Relaxed structures from a DFT study of ZnEt2 adsorbed on 4H-SiC(0001), with one OH on each top Si atom

They can include metastable forms and reference structures, such as a clean host or a free molecule. Learned potentials proposed many of the starting structures, and made any amorphous part.

A slab (C92H54O22Si88Zn), relaxed in r2SCAN+rVV10 with the first 66 atoms held:
257
Lattice="14.0911 0 0 -4.026 12.7843 0 0 0 35" pbc="T T F"
H 0 0 5
H 3.02 0.581 5
H 6.039 1.162 5
H 9.059 1.743 5
H 12.078 2.324 5
H 1.007 2.905 5
H 4.026 3.486 5
H 7.046 4.067 5
H 10.065 4.649 5
H -1.006 5.23 5
H 2.013 5.811 5
H 5.033 6.392 5
H 8.052 6.973 5
H 11.072 7.554 5
H 0 8.135 5
H 3.02 8.716 5
H 6.039 9.297 5
H 9.059 9.879 5
H -2.013 10.46 5
H 1.007 11.041 5
H 4.026 11.622 5
H 7.046 12.203 5
C 0 0 6.098
C 3.019 0.581 6.098
C 6.039 1.162 6.098
C 9.059 1.743 6.098
C 12.078 2.324 6.098
C 1.006 2.906 6.098
C 4.026 3.487 6.098
C 7.045 4.068 6.098
C 10.065 4.649 6.098
C -1.006 5.23 6.098
C 2.013 5.811 6.098
C 5.032 6.392 6.098
C 8.052 6.973 6.098
C 11.072 7.554 6.098
C 0 8.136 6.098
C 3.019 8.717 6.098
C 6.039 9.298 6.098
C 9.059 9.879 6.098
C -2.013 10.46 6.098
C 1.006 11.041 6.098
C 4.026 11.622 6.098
C 7.045 12.203 6.098
Si 9.394 0 6.729
Si 12.414 0.581 6.729
Si 1.342 1.162 6.729
Si 4.362 1.743 6.729
Si 7.381 2.324 6.729
Si 10.4 2.906 6.729
Si -0.671 3.487 6.729
Si 2.349 4.068 6.729
Si 5.368 4.649 6.729
Si 8.387 5.23 6.729
Si 11.407 5.811 6.729
Si 0.336 6.392 6.729
Si 3.355 6.973 6.729
Si 6.375 7.554 6.729
Si 9.394 8.136 6.729
Si -1.677 8.717 6.729
Si 1.342 9.298 6.729
Si 4.362 9.879 6.729
Si 7.381 10.46 6.729
Si 10.4 11.041 6.729
Si -0.671 11.622 6.729
Si 2.349 12.203 6.729
C 9.395 -0.001 8.617
C 12.413 0.582 8.617
C 1.343 1.161 8.617
C 4.361 1.744 8.617
C 7.382 2.324 8.617
C 10.4 2.906 8.617
C -0.67 3.486 8.617
C 2.348 4.068 8.617
C 5.369 4.648 8.617
C 8.387 5.231 8.617
C 11.408 5.81 8.617
C 0.335 6.393 8.617
C 3.356 6.972 8.617
C 6.374 7.555 8.617
C 9.395 8.135 8.617
C -1.678 8.717 8.617
C 1.343 9.297 8.617
C 4.361 9.88 8.617
C 7.382 10.459 8.617
C 10.4 11.042 8.617
C -0.67 11.621 8.617
C 2.348 12.204 8.617
Si -0.001 0.001 9.246
Si 3.02 0.58 9.245
Si 6.038 1.163 9.245
Si 9.06 1.742 9.245
Si 12.077 2.325 9.245
Si 1.007 2.904 9.245
Si 4.025 3.487 9.245
Si 7.046 4.066 9.245
Si 10.064 4.65 9.246
Si -1.006 5.229 9.245
Si 2.012 5.812 9.245
Si 5.034 6.391 9.245
Si 8.051 6.974 9.245
Si 11.072 7.553 9.245
Si -0.001 8.136 9.246
Si 3.021 8.715 9.245
Si 6.038 9.298 9.245
Si 9.06 9.877 9.246
Si -2.014 10.461 9.246
Si 1.007 11.04 9.245
Si 4.025 11.623 9.245
Si 7.047 12.202 9.245
C -0.002 0.002 11.129
C 3.023 0.577 11.128
C 6.038 1.165 11.128
C 9.062 1.74 11.129
C 12.076 2.327 11.129
C 1.01 2.902 11.129
C 4.024 3.489 11.128
C 7.049 4.064 11.128
C 10.063 4.651 11.129
C -1.004 5.226 11.128
C 2.011 5.813 11.129
C 5.036 6.389 11.129
C 8.05 6.976 11.129
C 11.075 7.551 11.129
C -0.001 8.138 11.129
C 3.023 8.713 11.128
C 6.037 9.3 11.129
C 9.062 9.875 11.129
C -2.015 10.462 11.129
C 1.01 11.037 11.129
C 4.024 11.625 11.128
C 7.049 12.2 11.128
Si 7.713 0.585 11.763
Si 10.741 1.157 11.764
Si -0.339 1.747 11.764
Si 2.688 2.319 11.764
Si 5.7 2.909 11.763
Si 8.727 3.481 11.764
Si 11.739 4.071 11.764
Si 0.675 4.643 11.763
Si 3.687 5.233 11.763
Si 6.715 5.806 11.764
Si 9.726 6.396 11.764
Si -1.338 6.968 11.764
Si 1.675 7.558 11.764
Si 4.701 8.13 11.764
Si 7.713 8.72 11.764
Si 10.741 9.292 11.765
Si -0.339 9.882 11.765
Si 2.689 10.455 11.763
Si 5.7 11.045 11.763
Si 8.728 11.617 11.764
Si -2.352 12.207 11.765
Si 0.675 12.78 11.763
C 7.703 0.588 13.655
C 10.743 1.145 13.656
C -0.349 1.75 13.656
C 2.691 2.308 13.656
C 5.69 2.913 13.654
C 8.73 3.47 13.656
C 11.728 4.075 13.656
C 0.676 4.632 13.654
C 3.677 5.236 13.653
C 6.717 5.795 13.655
C 9.715 6.4 13.656
C -1.336 6.957 13.654
C 1.666 7.561 13.658
C 4.703 8.119 13.657
C 7.703 8.724 13.655
C 10.744 9.282 13.656
C -0.348 9.886 13.657
C 2.692 10.444 13.654
C 5.69 11.049 13.654
C 8.73 11.605 13.655
C -2.362 12.21 13.657
C 0.678 12.769 13.652
Si 14.071 0.005 14.265
Si 3.024 0.558 14.265
Si 6.019 1.168 14.264
Si 9.063 1.72 14.265
Si 12.057 2.33 14.265
Si 1.01 2.882 14.265
Si 4.006 3.491 14.265
Si 7.049 4.045 14.265
Si 10.044 4.655 14.265
Si -1.004 5.207 14.264
Si 1.993 5.813 14.261
Si 5.037 6.368 14.261
Si 8.031 6.979 14.266
Si 11.075 7.532 14.265
Si -0.019 8.139 14.263
Si 3.022 8.695 14.266
Si 6.019 9.304 14.261
Si 9.063 9.856 14.265
Si -2.032 10.464 14.267
Si 1.012 11.021 14.261
Si 4.006 11.628 14.264
Si 7.05 12.18 14.265
O 2.995 0.432 15.913
O 5.893 1.155 15.912
O 9.033 1.595 15.913
O 11.93 2.319 15.913
O 0.98 2.758 15.913
O 3.883 3.476 15.913
O 7.017 3.921 15.913
O 9.917 4.645 15.914
O -1.032 5.083 15.913
O 1.862 5.782 15.909
O 4.995 6.241 15.908
O 7.901 6.968 15.914
O 11.036 7.408 15.913
O -0.145 8.109 15.909
O 3.004 8.585 15.921
O 5.891 9.294 15.911
O 9.033 9.734 15.914
O -2.155 10.445 15.916
O 0.988 10.91 15.908
O 3.881 11.618 15.914
O 7.02 12.055 15.913
O 9.917 12.777 15.914
H 3.837 0.681 16.326
H 0.221 0.789 16.327
H 9.875 1.845 16.325
H 6.258 1.954 16.324
H 1.82 3.013 16.327
H 12.295 3.118 16.325
H 7.855 4.177 16.328
H 4.266 4.264 16.33
H -0.188 5.329 16.323
H 10.282 5.444 16.326
H 5.819 6.511 16.343
H -2.227 7.682 16.338
H 8.273 7.761 16.329
H 3.862 8.817 16.311
H 9.875 9.979 16.328
H 6.259 10.091 16.324
H -1.784 11.238 16.335
H 1.829 11.164 16.319
H 7.863 12.301 16.325
H 4.246 12.418 16.323
H 2.305 6.523 16.351
H 0.193 8.902 16.354
H 3.395 6.185 18.065
H 4.964 8.197 18.085
H 0.199 9.909 18.072
H -1.163 7.704 18.297
Zn 1.856 8.095 18.757
C 3.38 6.906 18.888
C 0.288 9.222 18.92
C 4.74 7.609 18.977
H 5.561 6.892 19.093
C -1.011 8.424 19.104
H -1.892 9.073 19.131
H 3.22 6.305 19.792
H 4.792 8.291 19.829
H 0.445 9.872 19.79
H -1.003 7.853 20.035

A slab (C88H44O22Si88), relaxed in r2SCAN+rVV10 with the first 66 atoms held:
242
Lattice="14.0911 0 0 -4.026 12.7843 0 0 0 28" pbc="T T F"
H 0 0 5
H 3.02 0.581 5
H 6.039 1.162 5
H 9.059 1.743 5
H 12.078 2.324 5
H 1.007 2.905 5
H 4.026 3.486 5
H 7.046 4.067 5
H 10.065 4.649 5
H -1.006 5.23 5
H 2.013 5.811 5
H 5.033 6.392 5
H 8.052 6.973 5
H 11.072 7.554 5
H 0 8.135 5
H 3.02 8.716 5
H 6.039 9.297 5
H 9.059 9.879 5
H -2.013 10.46 5
H 1.007 11.041 5
H 4.026 11.622 5
H 7.046 12.203 5
C 0 0 6.098
C 3.019 0.581 6.098
C 6.039 1.162 6.098
C 9.059 1.743 6.098
C 12.078 2.324 6.098
C 1.006 2.906 6.098
C 4.026 3.487 6.098
C 7.045 4.068 6.098
C 10.065 4.649 6.098
C -1.006 5.23 6.098
C 2.013 5.811 6.098
C 5.032 6.392 6.098
C 8.052 6.973 6.098
C 11.072 7.554 6.098
C 0 8.136 6.098
C 3.019 8.717 6.098
C 6.039 9.298 6.098
C 9.059 9.879 6.098
C -2.013 10.46 6.098
C 1.006 11.041 6.098
C 4.026 11.622 6.098
C 7.045 12.203 6.098
Si 9.394 0 6.729
Si 12.414 0.581 6.729
Si 1.342 1.162 6.729
Si 4.362 1.743 6.729
Si 7.381 2.324 6.729
Si 10.4 2.906 6.729
Si -0.671 3.487 6.729
Si 2.349 4.068 6.729
Si 5.368 4.649 6.729
Si 8.387 5.23 6.729
Si 11.407 5.811 6.729
Si 0.336 6.392 6.729
Si 3.355 6.973 6.729
Si 6.375 7.554 6.729
Si 9.394 8.136 6.729
Si -1.677 8.717 6.729
Si 1.342 9.298 6.729
Si 4.362 9.879 6.729
Si 7.381 10.46 6.729
Si 10.4 11.041 6.729
Si -0.671 11.622 6.729
Si 2.349 12.203 6.729
C 9.395 -0.001 8.617
C 12.413 0.582 8.617
C 1.343 1.161 8.617
C 4.361 1.744 8.617
C 7.382 2.324 8.617
C 10.4 2.906 8.617
C -0.67 3.486 8.617
C 2.348 4.069 8.617
C 5.369 4.648 8.617
C 8.387 5.231 8.617
C 11.408 5.81 8.617
C 0.335 6.393 8.617
C 3.356 6.973 8.617
C 6.374 7.555 8.617
C 9.395 8.135 8.617
C -1.678 8.717 8.617
C 1.343 9.297 8.617
C 4.361 9.88 8.617
C 7.382 10.459 8.617
C 10.4 11.042 8.617
C -0.67 11.621 8.617
C 2.348 12.204 8.617
Si -0.001 0.001 9.245
Si 3.02 0.58 9.245
Si 6.038 1.163 9.245
Si 9.059 1.742 9.245
Si 12.077 2.325 9.245
Si 1.007 2.904 9.245
Si 4.025 3.488 9.245
Si 7.046 4.066 9.245
Si 10.064 4.65 9.245
Si -1.006 5.229 9.245
Si 2.012 5.812 9.245
Si 5.033 6.391 9.245
Si 8.051 6.974 9.245
Si 11.072 7.553 9.245
Si -0.001 8.136 9.245
Si 3.02 8.715 9.245
Si 6.038 9.299 9.245
Si 9.059 9.877 9.245
Si -2.014 10.461 9.245
Si 1.007 11.04 9.245
Si 4.025 11.623 9.245
Si 7.046 12.202 9.245
C -0.002 0.003 11.129
C 3.023 0.578 11.128
C 6.037 1.165 11.129
C 9.062 1.74 11.128
C 12.076 2.327 11.128
C 1.01 2.902 11.128
C 4.024 3.489 11.129
C 7.049 4.064 11.128
C 10.063 4.652 11.129
C -1.003 5.226 11.128
C 2.011 5.814 11.129
C 5.036 6.388 11.128
C 8.05 6.976 11.129
C 11.075 7.551 11.128
C -0.002 8.138 11.128
C 3.023 8.713 11.128
C 6.037 9.3 11.128
C 9.062 9.875 11.129
C -2.015 10.463 11.128
C 1.01 11.037 11.128
C 4.024 11.625 11.128
C 7.049 12.2 11.128
Si 7.713 0.585 11.764
Si 10.74 1.157 11.764
Si -0.339 1.747 11.764
Si 2.688 2.319 11.764
Si 5.7 2.909 11.764
Si 8.727 3.481 11.764
Si 11.739 4.072 11.764
Si 0.675 4.644 11.764
Si 3.687 5.234 11.764
Si 6.714 5.806 11.764
Si 9.726 6.396 11.764
Si -1.338 6.968 11.764
Si 1.674 7.558 11.764
Si 4.701 8.13 11.764
Si 7.713 8.72 11.764
Si 10.74 9.292 11.764
Si -0.339 9.883 11.764
Si 2.688 10.455 11.764
Si 5.7 11.045 11.764
Si 8.727 11.617 11.764
Si -2.352 12.207 11.764
Si 0.675 12.779 11.764
C 7.702 0.589 13.655
C 10.743 1.146 13.655
C -0.35 1.751 13.655
C 2.691 2.308 13.655
C 5.689 2.913 13.655
C 8.73 3.47 13.655
C 11.728 4.075 13.655
C 0.678 4.632 13.655
C 3.676 5.238 13.655
C 6.717 5.795 13.655
C 9.715 6.4 13.655
C -1.335 6.957 13.655
C 1.663 7.562 13.655
C 4.704 8.119 13.655
C 7.702 8.724 13.655
C 10.743 9.281 13.655
C -0.35 9.887 13.655
C 2.691 10.443 13.655
C 5.689 11.049 13.655
C 8.73 11.606 13.655
C -2.363 12.211 13.655
C 0.678 12.768 13.655
Si 14.07 0.006 14.264
Si 3.024 0.558 14.264
Si 6.018 1.168 14.264
Si 9.063 1.72 14.264
Si 12.057 2.33 14.264
Si 1.01 2.883 14.264
Si 4.005 3.492 14.264
Si 7.05 4.045 14.264
Si 10.044 4.655 14.264
Si -1.003 5.207 14.264
Si 1.992 5.817 14.264
Si 5.037 6.369 14.264
Si 8.031 6.979 14.264
Si 11.075 7.532 14.264
Si -0.021 8.141 14.264
Si 3.024 8.694 14.264
Si 6.018 9.303 14.264
Si 9.063 9.856 14.264
Si -2.034 10.466 14.264
Si 1.011 11.018 14.264
Si 4.005 11.628 14.264
Si 7.05 12.18 14.264
O 2.995 0.434 15.913
O 5.891 1.158 15.913
O 9.034 1.597 15.913
O 11.93 2.32 15.913
O 0.982 2.759 15.913
O 3.878 3.482 15.913
O 7.021 3.921 15.913
O 9.917 4.644 15.913
O -1.031 5.083 15.913
O 1.865 5.807 15.913
O 5.008 6.246 15.913
O 7.904 6.969 15.913
O 11.047 7.408 15.913
O -0.148 8.131 15.913
O 2.995 8.569 15.913
O 5.891 9.293 15.913
O 9.034 9.732 15.913
O -2.161 10.456 15.913
O 0.982 10.894 15.913
O 3.878 11.617 15.913
O 7.021 12.056 15.913
O 9.917 12.78 15.913
H 3.839 0.68 16.324
H 0.215 0.796 16.324
H 9.878 1.842 16.324
H 6.256 1.957 16.323
H 1.825 3.005 16.324
H 12.294 3.12 16.324
H 7.865 4.167 16.324
H 4.243 4.282 16.324
H -0.188 5.33 16.324
H 10.281 5.444 16.324
H 5.852 6.492 16.324
H 2.229 6.607 16.323
H -2.201 7.654 16.324
H 8.268 7.769 16.324
H 3.838 8.815 16.324
H 0.216 8.931 16.324
H 9.878 9.979 16.324
H 6.254 10.093 16.324
H 1.826 11.14 16.323
H -1.797 11.255 16.324
H 7.865 12.302 16.324
H 4.243 12.417 16.324
